Relaxed surfaces of Cu2CdSiSe4 (I-42m)

Miller indices refer to the conventional cell with roughly a = 5.7 Å, c = 10.9 Å. A slab's termination, or an adsorbate's site, needn't be the most stable one. Unless it was free, the lattice is the bulk crystal's, which may come from another functional.

A (001) slab with C added as an adsorbate (1 C, 2 Cd, 4 Cu, 8 Se and 2 Si atoms), relaxed in r2SCAN with the first 11 atoms held:
17
Lattice="5.7332 0 0 0 5.7332 0 0 0 25.2762" pbc="T T F"
Cu 0 2.867 7.102
Se 3.973 1.479 7.185
Se 1.76 4.254 7.185
Cd 0 0 8.602
Si 2.867 2.867 8.666
Se 1.57 1.595 10.096
Se 4.163 4.138 10.096
Cu 2.867 0 11.362
Cu 0 2.867 11.414
Se 4.437 1.271 12.68
Se 1.296 4.462 12.68
Si 0.029 0.045 14.082
Cu 2.966 0.702 14.508
Cd 2.601 3.237 14.631
C 1.231 1.122 15.029
Se 4.376 4.857 15.664
Se 0.616 2.228 16.345

A (001) slab (2 Cd, 4 Cu, 8 Se and 2 Si atoms), relaxed in r2SCAN with the first 11 atoms held:
16
Lattice="5.7332 0 0 0 5.7332 0 0 0 25.2762" pbc="T T F"
Cu 0 2.867 7.102
Se 3.973 1.479 7.185
Se 1.76 4.254 7.185
Cd 0 0 8.602
Si 2.867 2.867 8.666
Se 1.57 1.595 10.096
Se 4.163 4.138 10.096
Cu 2.867 0 11.362
Cu 0 2.867 11.414
Se 4.437 1.271 12.68
Se 1.296 4.462 12.68
Si 0.002 0.003 14.11
Cd 2.87 2.87 14.171
Se 1.109 1.392 15.588
Se 4.631 4.348 15.59
Cu 2.863 5.727 15.696
